Relaxed point defects in CdMg4S5 (P63/mmc)

Each is one defect in a periodic cell, named by the atoms that it adds and removes. Nearby atoms may have rearranged, and its site needn't be the most stable one. Unless it was free, the lattice is the bulk crystal's, which may come from another functional.

One Cd vacancy (Cd37Mg152S190, charge -2), relaxed in r2SCAN+rVV10:
379
Lattice="-12.8518 -9.54 0 1.836 -15.9 0 -5.5079 3.18 31.027" pbc="T T T"
Cd -9.258 -22.392 0
Cd -11.018 -19.108 -0.001
Cd -7.353 -19.099 -0.002
Cd -3.647 -19.066 -0.001
Cd -9.193 -15.882 -0.001
Cd -5.488 -15.897 -0.001
Cd -1.684 -15.899 -0.001
Cd 0.075 -12.851 0
Cd -7.369 -12.704 -0.001
Cd -3.648 -12.735 0.001
Cd -11.092 -12.588 0
Cd -1.825 -9.557 0.001
Cd -9.334 -9.54 0.001
Cd -5.53 -9.542 0.002
Cd -7.371 -6.373 0.001
Cd -3.664 -6.34 0.002
Cd 0.001 -6.331 0.001
Cd -1.76 -3.048 0
S -11.017 -23.278 1.737
S -9.177 -20.144 1.674
S -5.504 -20.139 1.682
S -11.018 -16.966 1.682
S -7.345 -16.961 1.675
S -3.672 -16.954 1.674
S -9.187 -13.782 1.675
S -5.514 -13.776 1.683
S -1.842 -13.778 1.696
S -10.981 -10.622 1.737
S -7.348 -10.594 1.677
S -3.676 -10.6 1.684
S -0.006 -10.605 1.676
S -9.177 -7.418 1.696
S -5.507 -7.418 1.685
S -1.837 -7.423 1.685
S -3.667 -4.241 1.677
S -0.001 -4.246 1.696
S -1.874 -1.082 1.737
Mg -12.854 -9.541 2.942
Mg -9.209 -22.256 3.158
Mg -11.017 -19.087 3.156
Mg -7.352 -19.082 3.155
Mg -3.669 -19.077 3.156
Mg -9.18 -15.895 3.155
Mg -5.506 -15.905 3.155
Mg -1.828 -15.927 3.158
Mg -11.001 -12.699 3.158
Mg -7.352 -12.717 3.156
Mg -3.671 -12.724 3.161
Mg 0.025 -12.717 3.158
Mg -9.193 -9.566 3.159
Mg -5.515 -9.545 3.158
Mg -1.832 -9.543 3.158
Mg -7.35 -6.362 3.161
Mg -3.675 -6.354 3.158
Mg -0.001 -6.356 3.161
Mg -1.855 -3.159 3.158
S -11.018 -21.175 4.741
S -7.346 -21.197 4.712
S -9.182 -18.016 4.71
S -5.515 -18.023 4.71
S -11.014 -14.843 4.713
S -7.343 -14.843 4.71
S -3.678 -14.843 4.712
S -0.007 -14.838 4.706
S -12.854 -11.667 4.707
S -9.16 -11.674 4.742
S -5.505 -11.663 4.713
S -1.838 -11.656 4.713
S -11.013 -8.478 4.707
S -7.342 -8.484 4.713
S -3.674 -8.481 4.711
S -0.003 -8.476 4.712
S -5.514 -5.304 4.712
S -1.842 -5.303 4.713
S -3.697 -2.133 4.742
Mg -12.854 -9.541 6.148
Mg -9.181 -22.27 6.212
Mg -11.018 -19.077 6.222
Mg -7.348 -19.082 6.216
Mg -12.855 -15.899 6.218
Mg -9.181 -15.898 6.216
Mg -5.508 -15.903 6.216
Mg -1.831 -15.895 6.212
Mg -11.027 -12.717 6.212
Mg -7.343 -12.723 6.222
Mg -3.672 -12.721 6.218
Mg -0.002 -12.73 6.212
Mg -9.19 -9.536 6.213
Mg -5.511 -9.541 6.218
Mg -1.837 -9.542 6.217
Mg -7.347 -6.363 6.218
Mg -3.674 -6.36 6.218
Mg -5.513 -3.183 6.222
Mg -1.831 -3.177 6.212
S -11.018 -23.321 7.76
S -12.857 -20.139 7.769
S -9.179 -20.139 7.769
S -11.018 -16.961 7.766
S -7.346 -16.961 7.763
S -3.678 -16.959 7.769
S -12.854 -13.785 7.766
S -9.182 -13.785 7.769
S -5.51 -13.781 7.766
S -1.842 -13.779 7.766
S -11.018 -10.601 7.76
S -7.343 -10.599 7.769
S -3.675 -10.6 7.766
S -9.178 -7.419 7.767
S -5.509 -7.421 7.765
S -1.839 -7.422 7.765
S -7.346 -4.241 7.765
S -3.674 -4.245 7.769
S -1.838 -1.061 7.76
Mg -12.851 -22.261 9.27
Mg -11.018 -19.082 9.275
Mg -7.347 -19.081 9.274
Mg -12.854 -15.901 9.275
Mg -9.181 -15.9 9.274
Mg -5.509 -15.902 9.274
Mg -1.837 -15.903 9.27
Mg -11.017 -12.719 9.27
Mg -7.347 -12.72 9.275
Mg -3.674 -12.72 9.276
Mg -12.854 -9.541 9.25
Mg -9.183 -9.543 9.27
Mg -5.512 -9.541 9.275
Mg -1.837 -9.542 9.275
Mg -11.02 -6.361 9.27
Mg -7.345 -6.361 9.275
Mg -3.674 -6.36 9.275
Mg -5.509 -3.181 9.275
Mg -1.839 -3.179 9.27
S -11.018 -21.201 10.814
S -12.854 -18.02 10.816
S -9.182 -18.02 10.815
S -5.511 -18.021 10.816
S -11.018 -14.841 10.815
S -7.345 -14.841 10.816
S -3.674 -14.841 10.815
S -12.854 -11.661 10.81
S -9.182 -11.661 10.815
S -5.509 -11.661 10.816
S -1.839 -11.66 10.816
S -14.69 -8.48 10.81
S -11.018 -8.481 10.81
S -7.346 -8.481 10.816
S -3.674 -8.481 10.814
S -9.182 -5.301 10.815
S -5.511 -5.301 10.816
S -1.838 -5.301 10.816
S -3.674 -2.121 10.814
Mg -12.854 -22.262 12.334
Mg -11.018 -19.08 12.336
Mg -7.346 -19.081 12.336
Mg -12.854 -15.9 12.337
Mg -9.182 -15.901 12.337
Mg -5.509 -15.9 12.337
Mg -11.019 -12.721 12.334
Mg -7.345 -12.721 12.337
Mg -3.674 -12.721 12.338
Mg -12.854 -9.541 12.327
Mg -9.183 -9.54 12.334
Mg -5.51 -9.54 12.337
Mg -1.838 -9.541 12.337
Mg -11.018 -6.362 12.334
Mg -7.346 -6.361 12.337
Mg -3.673 -6.361 12.336
Mg -5.51 -3.181 12.336
Mg -1.837 -3.18 12.334
Mg -3.673 0.001 12.334
S -12.853 -20.14 13.834
S -9.181 -20.141 13.833
S -11.017 -16.96 13.835
S -7.345 -16.96 13.835
S -12.853 -13.78 13.834
S -9.181 -13.78 13.834
S -5.509 -13.78 13.836
S -1.837 -13.78 13.835
S -14.689 -10.6 13.831
S -11.018 -10.6 13.831
S -7.345 -10.6 13.834
S -3.674 -10.6 13.836
S -12.854 -7.421 13.832
S -9.182 -7.421 13.833
S -5.509 -7.42 13.835
S -1.837 -7.421 13.835
S -7.346 -4.24 13.835
S -3.673 -4.24 13.833
S -5.509 -1.06 13.834
Cd -12.853 -22.26 15.514
Cd -11.016 -19.08 15.514
Cd -12.853 -15.9 15.514
Cd -9.18 -15.899 15.513
Cd -5.508 -15.899 15.515
Cd -14.689 -12.719 15.512
Cd -11.016 -12.719 15.512
Cd -7.344 -12.719 15.515
Cd -3.672 -12.72 15.517
Cd -12.853 -9.54 15.51
Cd -9.181 -9.54 15.512
Cd -5.509 -9.54 15.515
Cd -1.836 -9.54 15.515
Cd -11.017 -6.36 15.512
Cd -7.345 -6.36 15.514
Cd -3.672 -6.359 15.513
Cd -9.181 -3.18 15.514
Cd -5.509 -3.18 15.513
Cd -3.672 0 15.513
S -11.016 -21.199 17.193
S -12.852 -18.019 17.194
S -9.179 -18.019 17.192
S -14.688 -14.839 17.192
S -11.016 -14.839 17.192
S -7.344 -14.839 17.194
S -3.671 -14.839 17.195
S -12.852 -11.659 17.191
S -9.18 -11.659 17.193
S -5.507 -11.659 17.196
S -1.836 -11.659 17.196
S -14.688 -8.479 17.192
S -11.016 -8.479 17.191
S -7.344 -8.479 17.193
S -3.672 -8.479 17.193
S -9.18 -5.299 17.192
S -5.508 -5.299 17.192
S -7.344 -2.119 17.194
S -3.672 -2.119 17.193
Mg -12.852 -22.26 18.693
Mg -14.688 -19.079 18.693
Mg -11.015 -19.079 18.691
Mg -12.852 -15.898 18.691
Mg -9.179 -15.899 18.69
Mg -5.508 -15.897 18.693
Mg -14.687 -12.719 18.69
Mg -11.015 -12.719 18.69
Mg -7.342 -12.719 18.693
Mg -3.671 -12.719 18.7
Mg -12.852 -9.538 18.689
Mg -9.18 -9.539 18.69
Mg -5.506 -9.539 18.693
Mg -11.016 -6.359 18.69
Mg -7.343 -6.359 18.691
Mg -3.671 -6.359 18.69
Mg -9.179 -3.178 18.691
Mg -5.507 -3.179 18.691
Mg -3.671 0.002 18.693
S -12.851 -20.139 20.212
S -14.687 -16.958 20.211
S -11.015 -16.958 20.211
S -7.343 -16.958 20.212
S -12.851 -13.778 20.213
S -9.179 -13.779 20.211
S -5.507 -13.778 20.217
S -1.835 -13.779 20.217
S -14.687 -10.599 20.211
S -11.016 -10.598 20.211
S -7.343 -10.598 20.212
S -3.671 -10.599 20.217
S -12.851 -7.419 20.212
S -9.18 -7.418 20.211
S -5.507 -7.418 20.212
S -11.014 -4.238 20.212
S -7.343 -4.24 20.212
S -3.671 -4.239 20.211
S -5.507 -1.059 20.212
Mg -14.686 -19.081 21.757
Mg -11.016 -19.079 21.752
Mg -12.852 -15.9 21.752
Mg -9.18 -15.898 21.752
Mg -5.505 -15.898 21.757
Mg -14.689 -12.717 21.752
Mg -11.013 -12.718 21.752
Mg -7.342 -12.716 21.757
Mg -3.671 -12.719 21.777
Mg -12.851 -9.539 21.751
Mg -9.178 -9.539 21.752
Mg -5.508 -9.54 21.757
Mg -14.688 -6.356 21.757
Mg -11.016 -6.357 21.753
Mg -7.344 -6.36 21.753
Mg -3.671 -6.359 21.752
Mg -9.178 -3.178 21.753
Mg -5.507 -3.178 21.752
Mg -3.674 0.002 21.757
S -14.687 -21.199 23.267
S -12.851 -18.014 23.258
S -9.18 -18.018 23.262
S -14.687 -14.838 23.262
S -11.017 -14.838 23.262
S -7.347 -14.84 23.26
S -12.851 -11.659 23.261
S -9.183 -11.66 23.258
S -5.507 -11.658 23.267
S -14.684 -8.481 23.26
S -11.015 -8.478 23.261
S -7.344 -8.474 23.258
S -3.671 -8.474 23.261
S -12.847 -5.3 23.258
S -9.18 -5.298 23.264
S -5.508 -5.299 23.261
S -7.346 -2.121 23.258
S -3.668 -2.12 23.258
S -5.507 1.062 23.267
Mg -14.695 -19.083 24.815
Mg -11.012 -19.077 24.805
Mg -12.851 -15.899 24.809
Mg -9.178 -15.896 24.809
Mg -14.688 -12.718 24.81
Mg -11.014 -12.718 24.809
Mg -7.335 -12.723 24.814
Mg -16.523 -9.529 24.815
Mg -12.853 -9.538 24.809
Mg -9.182 -9.536 24.805
Mg -5.499 -9.542 24.815
Mg -14.695 -6.364 24.815
Mg -11.017 -6.357 24.811
Mg -7.344 -6.361 24.811
Mg -3.671 -6.36 24.809
Mg -9.177 -3.177 24.811
Mg -5.507 -3.182 24.805
Mg -7.344 0.011 24.815
Mg -3.671 -12.718 24.878
S -12.829 -20.126 26.285
S -14.683 -16.957 26.314
S -11.011 -16.955 26.315
S -16.523 -13.784 26.315
S -12.851 -13.779 26.316
S -9.183 -13.775 26.314
S -5.512 -13.781 26.32
S -14.688 -10.603 26.314
S -11.02 -10.597 26.314
S -7.365 -10.586 26.285
S -3.671 -10.592 26.32
S -16.518 -7.421 26.321
S -12.848 -7.417 26.315
S -9.183 -7.416 26.317
S -5.511 -7.417 26.315
S -11.011 -4.236 26.317
S -7.344 -4.243 26.317
S -9.179 -1.063 26.315
S -5.507 -1.084 26.285
Mg -14.671 -19.1 27.869
Mg -16.525 -15.903 27.865
Mg -12.851 -15.906 27.869
Mg -9.175 -15.897 27.866
Mg -14.693 -12.716 27.869
Mg -11.01 -12.715 27.869
Mg -7.332 -12.693 27.868
Mg -5.524 -9.56 27.869
Mg -16.551 -9.542 27.869
Mg -12.854 -9.536 27.866
Mg -9.173 -9.542 27.871
Mg -11.019 -6.355 27.872
Mg -7.345 -6.364 27.872
Mg -14.697 -6.333 27.869
Mg -12.857 -3.182 27.871
Mg -9.174 -3.177 27.872
Mg -5.508 -3.172 27.871
Mg -7.316 -0.003 27.869
Mg -3.671 -12.719 28.085
S -14.651 -21.177 29.29
S -16.524 -18.014 29.331
S -14.689 -14.836 29.342
S -11.018 -14.841 29.342
S -7.348 -14.841 29.331
S -12.849 -11.66 29.343
S -5.544 -11.638 29.29
S -14.683 -8.481 29.331
S -11.012 -8.483 29.344
S -5.507 -5.293 29.345
S -11.021 -2.121 29.345
S -5.508 1.019 29.291
S -12.858 -18.018 29.351
S -16.52 -11.654 29.351
S -9.177 -11.665 29.351
S -7.338 -8.477 29.352
S -12.853 -5.305 29.353
S -9.18 -5.299 29.353
S -7.348 -2.115 29.353

One Mg vacancy (Cd38Mg151S190, charge -2), relaxed in r2SCAN+rVV10:
379
Lattice="-12.8518 -9.54 0 1.836 -15.9 0 -5.5079 3.18 31.027" pbc="T T T"
Cd -11.018 -19.103 0.01
Cd -7.35 -19.085 0.008
Cd -3.657 -19.071 0.01
Cd -9.184 -15.899 0.009
Cd -5.507 -15.902 0.009
Cd -7.366 -12.712 0.01
Cd -3.667 -12.729 0.005
Cd -5.515 -9.547 0.008
Cd -1.833 -9.542 0.007
Cd -7.358 -6.366 0.004
Cd -3.678 -6.355 0.008
Cd -0.001 -6.351 0.004
Cd -12.858 -9.544 0.36
S -11.02 -23.218 1.612
S -10.93 -10.655 1.613
S -1.932 -1.115 1.614
S -9.17 -20.131 1.686
S -5.503 -20.141 1.676
S -11.023 -16.971 1.676
S -7.347 -16.963 1.683
S -3.694 -16.957 1.686
S -9.181 -13.801 1.686
S -5.519 -13.776 1.676
S -1.85 -13.777 1.667
S -7.332 -10.599 1.686
S -3.676 -10.602 1.678
S -0.016 -10.591 1.686
S -9.175 -7.418 1.667
S -5.512 -7.423 1.678
S -1.841 -7.423 1.678
S -3.681 -4.259 1.687
S -0.005 -4.255 1.667
Mg -9.209 -22.32 3.167
Mg -11.02 -19.098 3.169
Mg -7.345 -19.087 3.171
Mg -3.665 -19.075 3.17
Mg -9.19 -15.905 3.171
Mg -5.511 -15.898 3.171
Mg -1.781 -15.895 3.168
Mg 0.019 -12.781 3.167
Mg -11.059 -12.675 3.167
Mg -7.363 -12.717 3.169
Mg -3.669 -12.73 3.17
Mg -9.247 -9.536 3.167
Mg -5.515 -9.545 3.171
Mg -1.839 -9.544 3.171
Mg -7.359 -6.368 3.169
Mg -3.678 -6.36 3.171
Mg -0.004 -6.353 3.17
Mg -1.804 -3.134 3.168
S -11.02 -21.202 4.706
S -7.338 -21.188 4.704
S -9.182 -18.025 4.708
S -5.514 -18.021 4.708
S -11.014 -14.861 4.704
S -7.351 -14.845 4.708
S -3.696 -14.841 4.705
S -0.089 -14.795 4.732
S -12.858 -11.76 4.733
S -9.185 -11.665 4.706
S -5.513 -11.667 4.707
S -1.852 -11.648 4.703
S -7.331 -8.482 4.703
S -3.677 -8.483 4.706
S -0.003 -8.481 4.708
S -10.938 -8.436 4.732
S -5.516 -5.303 4.707
S -1.849 -5.32 4.703
S -3.68 -2.124 4.707
Mg -12.857 -9.544 5.856
Mg -9.165 -22.292 6.211
Mg -11.02 -19.098 6.217
Mg -7.345 -19.087 6.219
Mg -12.857 -15.903 6.219
Mg -9.19 -15.906 6.219
Mg -5.513 -15.898 6.219
Mg -1.827 -15.872 6.212
Mg -0.025 -12.751 6.211
Mg -11.056 -12.727 6.211
Mg -7.363 -12.717 6.217
Mg -3.676 -12.724 6.219
Mg -9.199 -9.512 6.211
Mg -5.517 -9.542 6.218
Mg -1.841 -9.547 6.218
Mg -7.351 -6.364 6.219
Mg -3.674 -6.361 6.218
Mg -5.501 -3.175 6.217
Mg -1.807 -3.187 6.212
S -11.021 -23.316 7.738
S -11.014 -10.608 7.738
S -1.849 -1.068 7.739
S -12.861 -20.145 7.758
S -9.18 -20.145 7.758
S -11.02 -16.972 7.762
S -7.35 -16.964 7.759
S -3.679 -16.959 7.759
S -12.857 -13.812 7.79
S -9.189 -13.788 7.758
S -5.521 -13.78 7.762
S -1.866 -13.77 7.79
S -7.348 -10.6 7.758
S -3.682 -10.599 7.761
S -9.161 -7.41 7.79
S -5.508 -7.422 7.761
S -1.842 -7.43 7.761
S -7.342 -4.239 7.761
S -3.675 -4.246 7.759
Mg -12.858 -9.544 9.155
Mg -12.843 -22.272 9.257
Mg -11.02 -19.088 9.267
Mg -7.35 -19.085 9.269
Mg -12.857 -15.907 9.275
Mg -9.186 -15.902 9.269
Mg -5.512 -15.903 9.269
Mg -1.828 -15.911 9.257
Mg -11.022 -12.708 9.257
Mg -7.354 -12.722 9.267
Mg -3.68 -12.722 9.275
Mg -9.199 -9.552 9.257
Mg -5.517 -9.543 9.269
Mg -1.84 -9.547 9.27
Mg -11.035 -6.372 9.257
Mg -7.346 -6.362 9.275
Mg -3.675 -6.361 9.27
Mg -5.51 -3.181 9.268
Mg -1.842 -3.168 9.257
S -11.021 -21.202 10.811
S -12.856 -18.024 10.812
S -9.185 -18.022 10.811
S -5.514 -18.024 10.811
S -11.017 -14.846 10.813
S -7.348 -14.843 10.811
S -3.681 -14.846 10.813
S -12.858 -11.662 10.799
S -9.183 -11.665 10.811
S -5.513 -11.664 10.813
S -1.84 -11.66 10.814
S -14.692 -8.484 10.799
S -11.023 -8.485 10.798
S -7.347 -8.486 10.814
S -3.677 -8.483 10.812
S -9.185 -5.299 10.814
S -5.514 -5.303 10.813
S -1.845 -5.305 10.814
S -3.68 -2.125 10.812
Mg -12.859 -22.268 12.32
Mg -11.02 -19.085 12.328
Mg -7.35 -19.085 12.328
Mg -12.857 -15.902 12.329
Mg -9.186 -15.902 12.329
Mg -5.511 -15.903 12.329
Mg -11.026 -12.724 12.319
Mg -7.35 -12.723 12.329
Mg -3.675 -12.724 12.329
Mg -12.857 -9.543 12.287
Mg -9.188 -9.54 12.319
Mg -5.516 -9.542 12.329
Mg -1.841 -9.547 12.329
Mg -11.019 -6.368 12.319
Mg -7.35 -6.365 12.329
Mg -3.674 -6.362 12.329
Mg -5.512 -3.182 12.329
Mg -1.836 -3.183 12.319
Mg -3.675 0.001 12.32
S -12.855 -20.145 13.832
S -9.185 -20.145 13.832
S -11.021 -16.964 13.832
S -7.348 -16.962 13.831
S -12.856 -13.782 13.83
S -9.184 -13.781 13.832
S -5.512 -13.782 13.833
S -1.84 -13.783 13.831
S -14.692 -10.602 13.82
S -11.021 -10.603 13.82
S -7.351 -10.603 13.832
S -3.679 -10.603 13.833
S -12.856 -7.424 13.821
S -9.185 -7.423 13.829
S -5.511 -7.421 13.833
S -1.839 -7.425 13.833
S -7.348 -4.243 13.832
S -3.675 -4.24 13.832
S -5.51 -1.063 13.832
Cd -12.853 -22.264 15.501
Cd -11.019 -19.083 15.505
Cd -7.348 -19.083 15.505
Cd -12.854 -15.901 15.505
Cd -9.183 -15.901 15.505
Cd -5.51 -15.902 15.505
Cd -14.69 -12.719 15.5
Cd -11.02 -12.718 15.5
Cd -7.347 -12.721 15.506
Cd -3.674 -12.723 15.507
Cd -12.855 -9.542 15.49
Cd -9.186 -9.543 15.5
Cd -5.513 -9.542 15.506
Cd -1.838 -9.544 15.505
Cd -11.022 -6.364 15.5
Cd -7.349 -6.362 15.505
Cd -3.675 -6.36 15.505
Cd -5.511 -3.181 15.505
Cd -3.672 -0.003 15.501
S -11.018 -21.202 17.19
S -12.854 -18.021 17.191
S -9.182 -18.021 17.191
S -14.689 -14.841 17.19
S -11.017 -14.84 17.189
S -7.346 -14.841 17.192
S -3.673 -14.842 17.191
S -12.854 -11.659 17.187
S -9.183 -11.661 17.19
S -5.51 -11.661 17.193
S -1.837 -11.662 17.192
S -14.689 -8.482 17.188
S -11.019 -8.482 17.187
S -7.347 -8.481 17.19
S -3.674 -8.481 17.191
S -9.183 -5.301 17.19
S -5.511 -5.301 17.191
S -7.346 -2.121 17.191
S -3.673 -2.12 17.19
Mg -12.854 -22.262 18.682
Mg -14.69 -19.081 18.683
Mg -11.017 -19.081 18.682
Mg -12.852 -15.9 18.681
Mg -9.181 -15.9 18.681
Mg -5.509 -15.899 18.683
Mg -14.688 -12.72 18.68
Mg -11.018 -12.72 18.68
Mg -7.345 -12.72 18.683
Mg -3.673 -12.721 18.685
Mg -12.853 -9.54 18.678
Mg -9.181 -9.54 18.68
Mg -5.509 -9.54 18.683
Mg -11.017 -6.361 18.681
Mg -7.346 -6.36 18.682
Mg -3.673 -6.36 18.681
Mg -9.181 -3.181 18.682
Mg -5.509 -3.18 18.682
Mg -3.673 0.001 18.682
S -12.853 -20.141 20.212
S -14.689 -16.96 20.212
S -11.016 -16.961 20.211
S -7.345 -16.96 20.213
S -12.853 -13.78 20.211
S -9.181 -13.78 20.211
S -5.508 -13.779 20.214
S -1.838 -13.779 20.214
S -14.689 -10.6 20.21
S -11.017 -10.6 20.209
S -7.345 -10.6 20.212
S -3.673 -10.602 20.214
S -12.853 -7.42 20.21
S -9.181 -7.42 20.211
S -5.509 -7.421 20.212
S -11.017 -4.24 20.211
S -7.345 -4.24 20.212
S -3.673 -4.24 20.211
S -5.509 -1.06 20.212
Mg -14.689 -19.082 21.747
Mg -11.017 -19.08 21.744
Mg -12.853 -15.901 21.744
Mg -9.181 -15.9 21.744
Mg -5.507 -15.899 21.747
Mg -14.69 -12.719 21.744
Mg -11.016 -12.72 21.743
Mg -7.343 -12.719 21.747
Mg -12.853 -9.54 21.742
Mg -9.181 -9.541 21.743
Mg -5.508 -9.542 21.747
Mg -14.69 -6.359 21.746
Mg -11.018 -6.359 21.744
Mg -7.345 -6.36 21.745
Mg -3.673 -6.36 21.744
Mg -9.18 -3.18 21.745
Mg -5.509 -3.18 21.744
Mg -3.675 0.001 21.746
Mg -3.673 -12.72 21.757
S -14.688 -21.2 23.267
S -12.853 -18.022 23.259
S -9.181 -18.02 23.26
S -14.689 -14.838 23.26
S -11.018 -14.841 23.26
S -7.345 -14.84 23.261
S -12.85 -11.66 23.259
S -9.179 -11.659 23.259
S -5.509 -11.659 23.268
S -14.688 -8.48 23.26
S -11.016 -8.48 23.26
S -7.345 -8.481 23.259
S -3.673 -8.48 23.261
S -12.853 -5.299 23.259
S -9.181 -5.3 23.263
S -5.509 -5.299 23.261
S -7.344 -2.119 23.26
S -3.674 -2.119 23.259
S -5.509 1.059 23.267
Mg -14.692 -19.08 24.806
Mg -11.017 -19.081 24.8
Mg -12.855 -15.902 24.801
Mg -9.179 -15.899 24.801
Mg -14.689 -12.717 24.801
Mg -11.014 -12.721 24.801
Mg -7.344 -12.723 24.806
Mg -3.672 -12.72 24.831
Mg -16.522 -9.537 24.806
Mg -12.854 -9.539 24.8
Mg -9.18 -9.54 24.8
Mg -5.505 -9.539 24.807
Mg -14.689 -6.364 24.806
Mg -11.019 -6.36 24.802
Mg -7.343 -6.362 24.802
Mg -3.673 -6.362 24.801
Mg -9.18 -3.177 24.802
Mg -5.51 -3.179 24.801
Mg -7.347 0.003 24.807
S -12.848 -20.138 26.308
S -14.684 -16.959 26.307
S -11.017 -16.961 26.311
S -16.525 -13.779 26.311
S -12.852 -13.78 26.311
S -9.185 -13.777 26.307
S -5.508 -13.779 26.315
S -14.689 -10.605 26.307
S -11.015 -10.599 26.311
S -7.348 -10.598 26.309
S -3.673 -10.601 26.315
S -16.525 -7.42 26.315
S -12.848 -7.417 26.307
S -9.181 -7.42 26.313
S -5.514 -7.417 26.307
S -11.016 -4.239 26.314
S -7.345 -4.24 26.314
S -9.181 -1.065 26.307
S -5.509 -1.064 26.309
Mg -14.69 -19.1 27.868
Mg -16.524 -15.893 27.854
Mg -12.858 -15.901 27.862
Mg -9.187 -15.904 27.854
Mg -14.687 -12.716 27.862
Mg -11.014 -12.724 27.862
Mg -7.326 -12.712 27.869
Mg -5.507 -9.559 27.869
Mg -16.541 -9.529 27.869
Mg -12.846 -9.544 27.854
Mg -9.176 -9.542 27.863
Mg -14.706 -6.351 27.869
Mg -11.017 -6.363 27.863
Mg -7.343 -6.36 27.863
Mg -12.856 -3.183 27.863
Mg -9.183 -3.177 27.863
Mg -5.51 -3.176 27.863
Mg -7.329 0.011 27.869
Mg -3.672 -12.72 27.951
S -14.695 -21.204 29.348
S -16.525 -17.987 29.291
S -12.858 -18.018 29.337
S -7.375 -14.857 29.292
S -14.69 -14.835 29.34
S -11.022 -14.843 29.34
S -16.521 -11.658 29.337
S -12.849 -11.663 29.341
S -9.181 -11.666 29.337
S -5.503 -11.665 29.35
S -14.66 -8.497 29.292
S -11.012 -8.485 29.339
S -7.341 -8.477 29.339
S -12.852 -5.306 29.338
S -9.182 -5.3 29.341
S -5.509 -5.294 29.339
S -11.025 -2.123 29.34
S -7.351 -2.118 29.339
S -5.51 1.067 29.35
Cd -14.717 -19.086 31.019
Cd -7.331 -12.743 31.02
Cd -16.517 -9.518 31.019
Cd -5.486 -9.545 31.019
Cd -14.708 -6.382 31.019
Cd -7.357 0.022 31.02
